Relaxed structures from a DFT study of interstitial H in amorphous In-Ga-Zn oxide (In:Ga:Zn = 1:4:1)

They can include metastable forms and reference structures, such as a clean host or a free molecule. Learned potentials proposed many of the starting structures, and made any amorphous part.

A periodic cell (Ga48HIn12O102Zn12, charge +1), relaxed in r2SCAN:
175
Lattice="12.9534 0 0 0 12.9534 0 0 0 12.9534" pbc="T T T"
O 3.642 12.068 0.037
O 12.202 5.348 0.097
O 11.568 9.12 0.053
Ga 6.532 4.649 0.336
O 1.686 8.906 0.288
Ga 0.202 9.99 0.341
O 8.711 8.961 0.578
O 9.75 6.409 0.741
O 2.601 3.376 0.891
Ga 2.82 5.269 1.073
O 7.102 6.256 1.257
Zn 10.448 8.169 1.398
O 1.237 0.161 1.514
Zn 7.286 9.944 1.483
Ga 9.63 12.409 1.595
In 7.221 1.903 1.653
O 10.27 3.644 1.707
O 6.092 3.614 1.832
O 9.17 1.24 1.861
Zn 2.796 8.546 1.903
In 2.834 11.811 1.9
In 12.398 4.568 1.965
O 3.625 6.694 1.957
Zn 5.467 7.04 2.007
O 11.344 0.01 2.107
O 12.702 2.542 2.113
O 0.61 10.682 2.069
O 8.242 11.463 2.341
Ga 10.917 1.926 2.44
In 1.81 2.01 2.425
O 1.384 5.291 2.357
O 3.776 10.115 2.41
In 9.291 5.337 2.67
O 6.305 8.769 2.815
O 3.533 0.659 2.873
Ga 12.888 12.337 2.898
O 11.186 8.8 3.016
O 6.572 0.779 3.345
O 1.56 8.056 3.302
O 11.305 5.624 3.395
Zn 6.088 4.436 3.578
O 8.878 7.262 3.555
In 0.081 9.369 3.736
Ga 1.854 6.34 3.783
Ga 4.902 1.353 3.856
Zn 4.89 9.821 3.948
Ga 7.647 12.271 3.891
O 0.981 0.474 4.028
O 8.026 4.142 3.956
Ga 7.151 7.605 4.03
O 5.812 6.321 4.093
O 1.669 3.078 4.239
O 4.726 3.152 4.153
O 11.128 2.003 4.289
Ga 10.017 8.496 4.391
O 12.262 11.294 4.355
Zn 0.077 2.056 4.828
O 3.244 5.565 4.756
O 6.535 11.107 4.819
O 9.084 12.752 4.935
Ga 3.173 3.731 4.978
O 9.205 9.998 5.029
Zn 2.57 12.82 5.016
Ga 11.857 6.065 5.064
O 4.028 8.418 5.193
O 3.579 11.083 5.212
O 0.729 6.252 5.313
O 4.387 0.78 5.572
Ga 10.091 1.264 5.577
Ga 4.491 6.681 5.561
O 11.184 7.715 5.611
O 0.997 9.641 5.722
Ga 8.054 3.853 5.793
O 7.297 8.174 5.758
Ga 2.832 9.566 6.041
Ga 0.098 11.291 6.031
Ga 7.531 9.975 6.11
Ga 9.984 11.417 6.091
O 11.396 4.843 6.322
In 5.188 11.897 6.399
O 9.178 2.526 6.513
O 8.535 5.49 6.477
O 1.379 12.478 6.574
O 6.606 3.047 6.695
O 3.512 3.195 6.689
O 10.84 0.076 6.795
O 12.758 2.083 6.757
O 11.538 10.617 6.845
Ga 5.056 2.039 6.897
O 5.499 5.943 6.935
Ga 1.36 6.189 7.084
O 5.919 10.082 7.133
O 8.662 10.881 7.338
In 7.26 6.875 7.409
O 6.348 0.474 7.453
Ga 12.343 3.72 7.473
O 3.106 6.559 7.457
In 11.78 8.73 7.458
O 1.088 4.45 7.637
Ga 0.742 0.773 7.744
In 10.127 5.718 7.82
O 2.879 9.457 7.887
O 0.204 7.272 8.041
In 7.884 1.815 8.103
Ga 2.435 3.282 8.216
O 10.209 7.754 8.335
O 4.205 12.033 8.258
Ga 4.583 5.48 8.505
Ga 10.969 0.18 8.723
O 4.432 1.748 8.658
O 7.299 8.464 8.793
O 12.791 12.532 8.803
O 9.084 0.242 8.95
O 1.526 1.883 8.944
O 11.35 4.409 8.876
Ga 6.164 9.899 8.926
Zn 3.332 7.889 8.953
O 8.419 6.17 9.126
Ga 3.283 10.747 9.1
Ga 8.573 11.425 9.121
Ga 5.501 0.115 9.2
O 3.506 4.227 9.323
O 11.434 1.863 9.43
O 8.654 3.358 9.354
O 6.038 4.412 9.381
O 12.489 9.52 9.535
O 6.786 11.53 9.594
Ga 8.925 8.06 9.676
O 4.781 6.834 9.755
Ga 0.213 7.84 9.837
Ga 4.981 2.985 9.884
Ga 10.379 3.257 9.986
O 6.582 1.647 10.053
Ga 7.71 4.78 10.077
O 4.687 9.744 10.082
O 9.088 9.931 10.149
Ga 12.872 11.233 10.185
O 2.024 11.405 10.235
O 1.962 7.965 10.334
O 10.953 11.938 10.325
Zn 0.183 1.984 10.51
O 12.386 6.53 10.858
O 4.67 12.785 10.868
O 1.071 3.643 11.215
O 10.128 4.427 11.417
O 9.57 7.491 11.372
Ga 2.886 12.59 11.358
Ga 5.431 6.572 11.473
Ga 10.577 0.227 11.649
Ga 7.524 1.627 11.609
O 9.367 1.623 11.58
O 4.304 2.95 11.633
O 1.871 1.112 11.712
Ga 0.529 5.296 11.746
O 7.253 5.561 11.688
O 6.707 8.008 11.732
Ga 5.406 9.324 11.807
H 4.525 3.901 12.033
Ga 10.778 6.101 12.008
In 9.939 9.933 12.004
O 11.992 1.308 12.053
Ga 2.491 2.815 12.082
Ga 2.468 7.777 12.059
O 0.145 11.375 12.072
O 4.256 7.981 12.352
O 2.081 6.004 12.465
Ga 5.444 12.288 12.499
O 4.825 5.181 12.638
O 7.624 3.131 12.762
Ga 8.139 7.232 12.782
O 9.833 11.897 12.807
Zn 0.322 0.239 12.853
O 6.694 0.593 12.947
Zn 9.672 3.224 12.872
O 6.109 10.616 12.882

A periodic cell (Ga48HIn12O102Zn12, charge +1), relaxed in HSE06:
175
Lattice="12.9534 0 0 0 12.9534 0 0 0 12.9534" pbc="T T T"
O 3.657 12.081 0.023
O 12.212 5.375 0.128
O 11.552 9.131 0.054
Ga 6.539 4.642 0.319
O 1.672 8.895 0.288
Ga 0.195 9.986 0.329
O 8.708 8.956 0.577
O 9.746 6.404 0.759
O 2.588 3.388 0.899
Ga 2.78 5.28 1.1
O 7.087 6.261 1.225
Zn 10.45 8.171 1.406
O 1.249 0.161 1.513
Zn 7.291 9.957 1.478
In 7.222 1.883 1.629
Ga 9.641 12.419 1.596
O 10.277 3.641 1.722
O 6.131 3.605 1.823
O 9.172 1.246 1.856
O 3.619 6.701 1.94
Zn 2.773 8.558 1.911
In 2.868 11.854 1.886
In 12.396 4.564 1.974
Zn 5.462 7.049 1.978
O 0.584 10.685 2.048
O 11.345 0.021 2.127
O 12.707 2.551 2.144
O 8.254 11.475 2.342
In 1.814 2.01 2.427
O 1.369 5.294 2.387
O 3.738 10.143 2.428
Ga 10.92 1.928 2.459
In 9.319 5.332 2.691
O 3.558 0.694 2.833
O 6.302 8.775 2.809
Ga 12.901 12.34 2.889
O 11.204 8.764 3.042
O 6.577 0.781 3.332
O 1.546 8.049 3.309
O 11.315 5.609 3.411
Zn 6.118 4.425 3.564
O 8.881 7.26 3.555
In 0.092 9.387 3.713
Ga 4.912 1.363 3.848
Ga 1.831 6.344 3.811
Zn 4.883 9.832 3.943
Ga 7.656 12.28 3.89
O 1.009 0.463 4.02
O 8.047 4.166 3.974
Ga 7.156 7.615 4.014
O 5.824 6.324 4.067
O 1.693 3.063 4.237
O 4.742 3.159 4.154
O 11.128 1.989 4.304
O 12.285 11.295 4.343
Ga 10.023 8.485 4.404
Zn 0.089 2.042 4.824
O 3.238 5.574 4.765
O 6.552 11.118 4.821
O 9.088 12.744 4.944
Ga 3.187 3.735 4.971
O 9.216 9.991 5.035
Ga 11.849 6.067 5.079
Zn 2.579 12.819 5.053
O 4.035 8.42 5.19
O 3.601 11.091 5.235
O 0.716 6.253 5.336
Ga 4.523 6.686 5.505
O 4.405 0.781 5.559
Ga 10.093 1.252 5.589
O 11.149 7.693 5.646
O 7.299 8.174 5.746
O 1.03 9.655 5.688
Ga 8.058 3.851 5.803
Ga 2.851 9.571 6.046
Ga 0.112 11.274 6.018
Ga 7.543 9.974 6.105
Ga 9.989 11.409 6.1
O 11.376 4.844 6.324
In 5.213 11.903 6.4
O 9.165 2.51 6.513
O 8.517 5.486 6.496
O 1.357 12.485 6.579
O 6.608 3.044 6.693
O 3.501 3.181 6.679
O 10.836 0.064 6.807
O 12.746 2.084 6.755
O 11.553 10.595 6.819
Ga 5.057 2.041 6.893
O 5.473 5.99 6.932
Ga 1.337 6.189 7.11
O 5.941 10.093 7.126
O 8.681 10.86 7.347
O 6.355 0.48 7.449
In 7.247 6.883 7.402
Ga 12.319 3.718 7.467
O 3.068 6.545 7.511
In 11.748 8.728 7.483
O 1.061 4.445 7.636
Ga 0.719 0.775 7.748
In 10.111 5.727 7.815
O 2.895 9.464 7.888
In 7.879 1.817 8.108
O 0.186 7.286 8.052
Ga 2.415 3.285 8.197
O 4.232 12.025 8.252
O 10.207 7.741 8.366
Ga 4.546 5.498 8.494
O 4.44 1.743 8.649
Ga 10.958 0.194 8.733
O 7.301 8.463 8.786
O 12.78 12.541 8.816
O 9.075 0.24 8.938
O 1.515 1.888 8.931
O 11.315 4.409 8.856
Ga 6.174 9.904 8.915
Zn 3.307 7.89 8.97
O 8.399 6.17 9.111
Ga 3.3 10.753 9.098
Ga 8.586 11.418 9.126
Ga 5.513 0.119 9.193
O 3.493 4.218 9.299
O 6.012 4.412 9.349
O 11.425 1.874 9.436
O 8.639 3.352 9.378
O 12.484 9.519 9.537
O 6.801 11.528 9.582
Ga 8.91 8.048 9.69
O 4.769 6.828 9.761
Ga 0.199 7.838 9.849
Ga 4.959 2.993 9.868
O 6.579 1.652 10.048
Ga 10.371 3.268 9.987
Ga 7.673 4.782 10.044
O 4.705 9.75 10.075
O 9.086 9.922 10.168
Ga 12.86 11.231 10.177
O 2.043 11.421 10.222
O 10.937 11.942 10.315
O 1.942 7.967 10.354
Zn 0.181 1.99 10.515
O 12.382 6.526 10.873
O 4.685 12.778 10.856
O 1.06 3.647 11.239
Ga 2.903 12.602 11.342
O 10.187 4.398 11.445
O 9.556 7.463 11.381
Ga 5.434 6.563 11.467
Ga 7.529 1.629 11.595
O 9.364 1.599 11.59
O 4.288 2.974 11.616
Ga 10.582 0.218 11.65
O 1.893 1.118 11.715
O 7.257 5.544 11.666
O 6.705 7.995 11.729
Ga 0.521 5.299 11.764
Ga 5.411 9.312 11.793
O 12.006 1.28 12.048
H 4.522 3.919 12.018
Ga 10.774 6.089 12.028
In 9.919 9.931 12.022
Ga 2.489 2.828 12.09
Ga 2.468 7.772 12.069
O 0.151 11.36 12.051
O 4.255 7.983 12.339
O 2.072 6.004 12.48
Ga 5.454 12.282 12.481
O 4.845 5.172 12.616
Zn 0.352 0.219 12.834
O 7.63 3.12 12.755
Ga 8.137 7.222 12.784
O 9.857 11.888 12.819
O 6.696 0.59 12.93
Zn 9.671 3.207 12.881
O 6.102 10.608 12.87

A periodic cell (Ga48HIn12O102Zn12, charge +1), relaxed in r2SCAN:
175
Lattice="12.9534 0 0 0 12.9534 0 0 0 12.9534" pbc="T T T"
Ga 8.239 7.373 0
O 11.645 9.257 0.012
O 3.684 12.049 0.031
O 4.692 5.43 0.119
O 1.733 9.008 0.378
Ga 0.273 10.114 0.38
O 8.825 9.107 0.55
O 9.948 6.52 0.763
O 2.65 3.454 0.905
Ga 2.858 5.372 1.099
O 7.351 6.356 1.354
Zn 10.585 8.295 1.364
Zn 7.33 9.988 1.478
O 1.264 0.246 1.553
In 7.213 1.785 1.629
Ga 9.683 12.455 1.633
O 5.865 3.36 1.726
O 10.215 3.698 1.694
Zn 5.486 6.733 1.712
O 9.195 1.282 1.869
In 12.361 4.651 1.944
In 2.875 11.913 1.913
Zn 2.844 8.605 2.007
O 3.616 6.782 2.104
O 0.622 10.773 2.122
O 11.378 0.078 2.151
O 12.702 2.628 2.158
O 8.269 11.52 2.33
In 1.831 2.116 2.425
O 1.357 5.343 2.361
O 3.776 10.213 2.445
Ga 10.926 2.004 2.453
In 9.206 5.416 2.577
O 3.578 0.781 2.807
O 6.349 8.883 2.784
O 11.226 8.854 3.04
Ga 12.916 12.411 2.953
O 6.584 0.786 3.39
Zn 6.087 4.384 3.382
O 11.255 5.608 3.428
O 1.541 8.087 3.353
O 8.91 7.283 3.565
Ga 1.828 6.363 3.815
In 0.106 9.439 3.769
Ga 4.91 1.416 3.85
O 7.974 4.123 3.898
Ga 7.152 7.634 3.871
Zn 4.95 9.835 3.904
Ga 7.671 12.278 3.897
O 5.868 6.281 3.962
O 1.027 0.538 4.065
O 11.157 2.044 4.307
O 1.71 3.131 4.274
O 4.785 3.202 4.253
Ga 10.045 8.486 4.387
O 12.28 11.359 4.417
Zn 0.109 2.124 4.849
O 3.228 5.615 4.814
O 6.558 11.122 4.813
O 9.134 12.732 4.911
Ga 3.205 3.783 5.034
O 9.215 9.983 5.019
Ga 11.814 6.03 5.101
O 4.06 8.444 5.144
Zn 2.562 12.826 5.065
O 3.577 11.108 5.228
Ga 4.618 6.713 5.342
O 0.695 6.213 5.358
O 4.376 0.803 5.563
Ga 10.13 1.245 5.555
O 11.161 7.696 5.641
Ga 8.02 3.845 5.728
O 7.24 8.141 5.668
O 1.027 9.66 5.745
Ga 2.867 9.564 6.036
Ga 7.532 9.933 6.056
Ga 0.111 11.277 6.099
Ga 9.998 11.398 6.078
O 9.092 2.466 6.418
O 11.373 4.842 6.418
In 5.206 11.892 6.362
O 8.479 5.438 6.521
O 1.385 12.484 6.619
O 10.824 0.07 6.82
O 12.744 2.094 6.785
O 6.567 3.113 6.777
O 3.514 3.238 6.76
Ga 5.023 2.017 6.905
O 5.4 6.043 6.893
O 11.529 10.59 6.869
Ga 1.276 6.183 7.146
O 5.921 10.06 7.084
O 8.655 10.852 7.308
O 6.357 0.48 7.404
In 7.217 6.892 7.37
In 11.68 8.698 7.506
Ga 12.31 3.701 7.567
O 1.052 4.44 7.746
O 2.966 6.543 7.67
Ga 0.721 0.781 7.765
In 10.05 5.639 7.906
O 2.913 9.449 7.888
H 6.342 3.889 7.994
In 7.948 1.706 8.059
O 0.134 7.283 8.101
O 4.245 12.018 8.234
Ga 2.426 3.296 8.294
Ga 4.418 5.544 8.435
O 10.135 7.691 8.386
O 4.461 1.728 8.686
Ga 10.99 0.144 8.751
O 7.271 8.456 8.79
O 12.787 12.492 8.794
O 6.095 4.286 8.927
Ga 6.134 9.894 8.872
O 9.112 0.169 8.99
O 1.537 1.861 8.97
O 11.309 4.365 8.986
Zn 3.324 7.928 9.066
Ga 3.296 10.758 9.084
Ga 8.562 11.358 9.088
Ga 5.522 0.103 9.184
O 8.661 3.331 9.224
O 8.306 6.144 9.161
O 3.567 4.188 9.402
O 11.453 1.83 9.457
O 6.784 11.512 9.549
O 12.439 9.544 9.602
Ga 8.853 8.016 9.733
O 4.747 6.75 9.804
Ga 5.019 2.976 9.91
Ga 0.18 7.869 9.889
O 6.65 1.612 10.011
Ga 7.7 4.688 10.047
Ga 10.31 3.16 10.062
O 4.701 9.689 10.061
O 9.081 9.907 10.156
Ga 12.933 11.245 10.22
O 2.056 11.447 10.217
O 1.917 8.072 10.4
O 11.009 11.922 10.426
Zn 0.274 2.07 10.547
O 4.707 12.735 10.844
O 12.379 6.548 10.925
O 1.274 3.697 11.175
O 9.823 4.489 11.361
O 6.579 5.005 11.437
O 9.487 7.415 11.397
Ga 2.925 12.617 11.367
O 9.443 1.695 11.495
Ga 7.588 1.485 11.57
Ga 5.334 6.47 11.551
Ga 10.684 0.31 11.674
O 2.015 1.198 11.745
O 4.576 2.923 11.719
Ga 0.558 5.274 11.748
O 6.723 7.799 11.812
Ga 5.474 9.211 11.765
In 10.051 10.106 11.941
Ga 10.749 6.057 11.982
O 12.087 1.405 12.056
Ga 2.719 2.902 12.094
Ga 2.425 7.864 12.123
O 0.261 11.484 12.094
O 4.234 7.984 12.327
O 1.992 6.112 12.548
Ga 5.478 12.184 12.452
O 7.529 2.954 12.735
O 6.171 10.523 12.805
O 9.884 12.021 12.827
Zn 0.436 0.36 12.859
O 6.796 0.422 12.903
Zn 9.52 3.325 12.903
Ga 5.827 3.935 12.882
O 12.117 5.034 12.9

A periodic cell (Ga48HIn12O102Zn12, charge +1), relaxed in HSE06:
175
Lattice="12.9534 0 0 0 12.9534 0 0 0 12.9534" pbc="T T T"
O 12.157 5.111 0.007
Ga 8.244 7.365 0.008
O 11.631 9.264 0.005
O 3.695 12.06 0.022
O 4.707 5.427 0.123
O 1.719 8.997 0.365
Ga 0.266 10.107 0.364
O 8.821 9.104 0.547
O 9.944 6.524 0.774
O 2.648 3.453 0.911
Ga 2.855 5.374 1.106
O 7.357 6.367 1.365
Zn 10.593 8.298 1.37
O 1.274 0.247 1.548
Zn 7.339 9.999 1.483
In 7.208 1.769 1.607
Ga 9.691 12.473 1.634
O 5.888 3.354 1.716
O 10.22 3.703 1.713
Zn 5.485 6.724 1.698
O 9.192 1.295 1.856
In 2.9 11.945 1.9
In 12.376 4.649 1.972
Zn 2.825 8.612 2.001
O 3.616 6.79 2.089
O 0.594 10.775 2.097
O 11.372 0.096 2.176
O 12.704 2.635 2.194
O 8.282 11.538 2.334
In 1.832 2.113 2.426
O 1.368 5.338 2.375
Ga 10.921 2.015 2.474
O 3.735 10.235 2.466
In 9.225 5.425 2.589
O 3.591 0.797 2.79
O 6.362 8.908 2.804
Ga 12.921 12.411 2.942
O 11.241 8.831 3.057
O 1.528 8.082 3.347
O 6.587 0.787 3.374
Zn 6.11 4.374 3.382
O 11.264 5.611 3.434
O 8.912 7.285 3.574
In 0.117 9.452 3.746
Ga 4.918 1.418 3.845
Ga 1.825 6.368 3.821
O 7.989 4.146 3.918
Ga 7.155 7.638 3.869
Zn 4.94 9.838 3.899
Ga 7.68 12.289 3.901
O 5.87 6.287 3.957
O 1.043 0.524 4.055
O 4.791 3.202 4.246
O 11.144 2.042 4.325
O 1.728 3.113 4.27
Ga 10.048 8.488 4.396
O 12.301 11.354 4.402
Zn 0.111 2.108 4.838
O 3.228 5.616 4.812
O 6.576 11.141 4.826
O 9.134 12.732 4.928
Ga 3.213 3.783 5.022
O 9.228 9.988 5.025
Ga 11.811 6.048 5.103
O 4.062 8.445 5.144
Zn 2.568 12.827 5.091
O 3.598 11.116 5.25
Ga 4.62 6.715 5.33
O 0.69 6.223 5.359
O 4.395 0.8 5.556
Ga 10.124 1.242 5.573
Ga 8.021 3.847 5.74
O 11.139 7.693 5.664
O 7.257 8.146 5.667
O 1.056 9.674 5.714
Ga 2.883 9.571 6.04
Ga 7.546 9.939 6.052
Ga 0.122 11.265 6.081
Ga 10.003 11.398 6.092
O 9.071 2.454 6.43
O 11.359 4.859 6.406
In 5.226 11.893 6.367
O 8.463 5.435 6.541
O 1.362 12.494 6.62
O 3.5 3.223 6.745
O 10.819 0.067 6.834
O 12.732 2.1 6.779
O 6.554 3.116 6.776
Ga 5.017 2.011 6.905
O 5.389 6.078 6.9
O 11.545 10.577 6.85
Ga 1.258 6.19 7.147
O 5.946 10.068 7.083
O 8.677 10.831 7.321
O 6.361 0.488 7.408
In 7.211 6.906 7.363
Ga 12.292 3.711 7.541
In 11.658 8.702 7.521
O 1.03 4.447 7.731
O 2.946 6.533 7.677
Ga 0.698 0.786 7.765
In 10.043 5.655 7.893
O 2.931 9.451 7.888
H 6.312 3.865 7.952
In 7.942 1.703 8.074
O 0.125 7.3 8.097
O 4.27 12.003 8.232
Ga 2.404 3.304 8.268
Ga 4.401 5.548 8.431
O 10.135 7.685 8.406
O 4.456 1.715 8.678
Ga 10.982 0.156 8.765
O 7.275 8.448 8.797
O 12.779 12.506 8.808
O 6.059 4.267 8.89
O 11.271 4.357 8.945
Ga 6.149 9.895 8.868
O 9.105 0.164 8.982
O 1.519 1.876 8.954
O 8.295 6.136 9.149
Zn 3.304 7.919 9.065
Ga 3.315 10.754 9.086
Ga 8.575 11.349 9.096
Ga 5.531 0.1 9.181
O 8.636 3.315 9.265
O 3.549 4.18 9.377
O 11.438 1.837 9.475
O 6.799 11.508 9.543
O 12.442 9.54 9.597
Ga 8.849 8.004 9.747
O 4.729 6.737 9.808
Ga 4.986 2.967 9.899
Ga 0.172 7.863 9.889
O 6.636 1.611 10.01
Ga 7.626 4.684 9.982
Ga 10.305 3.176 10.065
O 4.722 9.691 10.058
O 9.085 9.899 10.175
Ga 12.923 11.242 10.21
O 2.073 11.45 10.206
O 1.905 8.064 10.404
O 10.997 11.927 10.419
Zn 0.268 2.075 10.551
O 4.716 12.723 10.836
O 12.384 6.535 10.923
O 1.26 3.697 11.203
O 9.925 4.451 11.404
O 6.561 4.99 11.409
O 9.473 7.379 11.402
Ga 2.937 12.617 11.354
O 9.432 1.67 11.507
Ga 5.331 6.464 11.55
Ga 7.586 1.492 11.56
Ga 10.685 0.308 11.673
O 2.028 1.193 11.74
O 4.558 2.933 11.708
Ga 0.564 5.283 11.768
O 6.718 7.786 11.822
Ga 5.481 9.201 11.76
Ga 10.762 6.051 12.006
In 10.031 10.11 11.963
O 12.094 1.382 12.06
Ga 2.709 2.9 12.103
Ga 2.428 7.86 12.119
O 0.267 11.467 12.073
O 4.233 7.985 12.313
Ga 5.486 12.178 12.441
O 2.012 6.108 12.546
O 7.525 2.952 12.727
Zn 0.456 0.336 12.841
O 6.164 10.517 12.801
O 9.911 12.015 12.84
O 6.791 0.423 12.888
Zn 9.523 3.302 12.918
Ga 5.827 3.928 12.872

A periodic cell (Ga48HIn12O102Zn12, charge +1), relaxed in r2SCAN:
175
Lattice="12.9534 0 0 0 12.9534 0 0 0 12.9534" pbc="T T T"
O 12.191 5.195 0.026
Ga 8.232 7.296 0.037
O 11.622 9.167 0.027
O 3.709 12.024 0.009
O 4.668 5.461 0.096
O 1.727 9.043 0.34
Ga 0.222 10.091 0.333
O 8.799 9.032 0.629
O 9.915 6.477 0.781
O 2.639 3.471 0.875
Ga 2.856 5.39 1.063
O 7.325 6.318 1.391
Zn 10.59 8.213 1.422
O 1.255 0.245 1.501
In 7.217 1.835 1.614
Zn 7.389 9.993 1.581
Ga 9.698 12.455 1.583
O 5.85 3.39 1.687
O 10.242 3.68 1.695
Zn 5.476 6.72 1.742
O 9.198 1.278 1.809
In 2.888 11.948 1.895
In 12.371 4.631 1.967
Zn 2.839 8.634 1.98
O 11.387 0.083 2.104
O 12.719 2.605 2.093
O 3.604 6.813 2.072
O 0.579 10.776 2.054
O 1.366 5.354 2.33
Ga 10.937 1.994 2.426
In 1.845 2.126 2.389
O 8.314 11.542 2.362
O 3.75 10.242 2.469
In 9.192 5.401 2.574
O 3.606 0.822 2.717
O 6.335 8.889 2.795
Ga 12.926 12.421 2.909
O 11.216 8.846 3.071
O 1.536 8.105 3.318
O 6.583 0.816 3.368
Zn 6.06 4.395 3.357
O 11.234 5.617 3.405
O 8.904 7.308 3.547
In 0.106 9.461 3.721
Ga 4.899 1.438 3.83
O 7.962 4.122 3.816
Ga 1.815 6.382 3.776
Ga 7.147 7.639 3.883
Zn 4.965 9.867 3.905
Ga 7.689 12.337 3.908
O 1.07 0.509 4.044
O 5.858 6.292 3.969
O 1.678 3.137 4.241
O 4.717 3.23 4.17
O 11.187 2.01 4.274
Ga 10.02 8.5 4.412
O 12.292 11.371 4.368
Zn 0.125 2.095 4.844
O 3.206 5.63 4.77
O 6.582 11.153 4.802
Ga 3.17 3.798 5.003
O 9.1 12.781 4.995
Ga 11.775 6.014 5.082
O 4.063 8.461 5.12
O 9.246 10.031 5.053
Zn 2.56 12.835 5.117
O 0.658 6.218 5.303
Ga 4.585 6.719 5.334
O 3.599 11.131 5.26
O 4.342 0.831 5.536
Ga 10.148 1.287 5.567
Ga 8.019 3.869 5.65
O 11.094 7.657 5.668
O 7.27 8.2 5.655
O 1.038 9.679 5.699
Ga 2.865 9.571 5.987
Ga 0.102 11.291 6.046
Ga 7.588 9.987 6.075
Ga 10.005 11.438 6.145
In 5.244 11.945 6.349
O 9.197 2.596 6.396
O 11.367 4.821 6.391
O 8.466 5.484 6.425
O 6.585 3.01 6.51
O 3.483 3.272 6.733
O 1.369 12.453 6.676
O 10.959 0.08 6.753
O 12.754 2.077 6.774
Ga 5.01 2.083 6.888
O 5.379 6.124 6.889
O 11.561 10.587 6.854
Ga 1.208 6.109 7.083
O 6.008 10.143 7.112
In 7.209 6.915 7.32
O 6.31 0.524 7.403
O 8.742 10.837 7.422
In 11.673 8.691 7.472
Ga 12.233 3.653 7.587
O 2.935 6.412 7.558
O 0.975 4.407 7.736
Ga 0.691 0.769 7.791
In 10.008 5.646 7.839
O 2.931 9.405 7.856
In 7.852 1.903 7.952
O 0.212 7.341 8.065
Ga 2.393 3.313 8.271
O 4.324 11.984 8.263
Ga 4.477 5.517 8.447
O 10.216 7.661 8.455
Ga 10.928 0.291 8.672
O 9.046 0.385 8.682
O 4.407 1.747 8.663
O 7.296 8.44 8.775
O 5.941 4.329 8.95
Zn 2.956 7.747 8.894
Ga 6.434 10.037 8.864
O 1.535 1.86 8.965
O 11.264 4.448 8.959
Ga 3.322 10.733 8.991
O 12.746 12.57 8.955
O 8.281 6.157 9.108
Ga 5.571 0.166 9.18
Ga 8.794 11.521 9.221
O 11.45 1.965 9.337
O 8.604 3.406 9.254
O 3.453 4.245 9.417
O 12.425 9.563 9.571
O 6.94 11.627 9.619
Ga 8.868 7.985 9.731
O 4.644 6.895 9.787
Ga 4.951 3.03 9.868
Ga 7.483 4.725 9.895
Ga 0.104 7.862 9.876
H 4.846 8.566 9.858
O 6.595 1.671 9.995
Ga 10.274 3.24 10.033
O 4.944 9.56 10.055
Ga 0.161 11.18 10.137
O 9 9.843 10.224
O 2.138 11.375 10.212
O 10.528 11.997 10.157
O 1.85 8.153 10.388
Zn 0.236 2.056 10.499
O 4.75 12.662 10.819
O 12.372 6.52 10.888
O 1.208 3.662 11.211
Ga 2.979 12.626 11.345
O 9.997 4.431 11.443
O 9.484 7.383 11.422
Ga 7.552 1.555 11.53
O 9.403 1.677 11.469
O 6.606 5.104 11.458
Ga 5.298 6.498 11.538
Ga 10.566 0.235 11.587
O 2.025 1.167 11.73
O 4.554 2.949 11.698
Ga 0.568 5.282 11.747
O 12.047 1.242 11.9
O 6.73 7.786 11.868
Ga 10.771 6.048 12.005
Ga 5.588 9.224 11.955
In 9.962 9.947 12.003
O 0.137 11.434 11.992
Ga 2.702 2.896 12.071
Ga 2.42 7.898 12.091
O 4.229 8.058 12.3
O 2.035 6.132 12.476
Ga 5.509 12.224 12.468
O 7.529 3.004 12.714
Zn 0.408 0.315 12.809
Ga 5.824 3.974 12.848
O 9.923 11.922 12.801
O 6.797 0.479 12.888
Zn 9.533 3.282 12.909
O 6.242 10.589 12.892
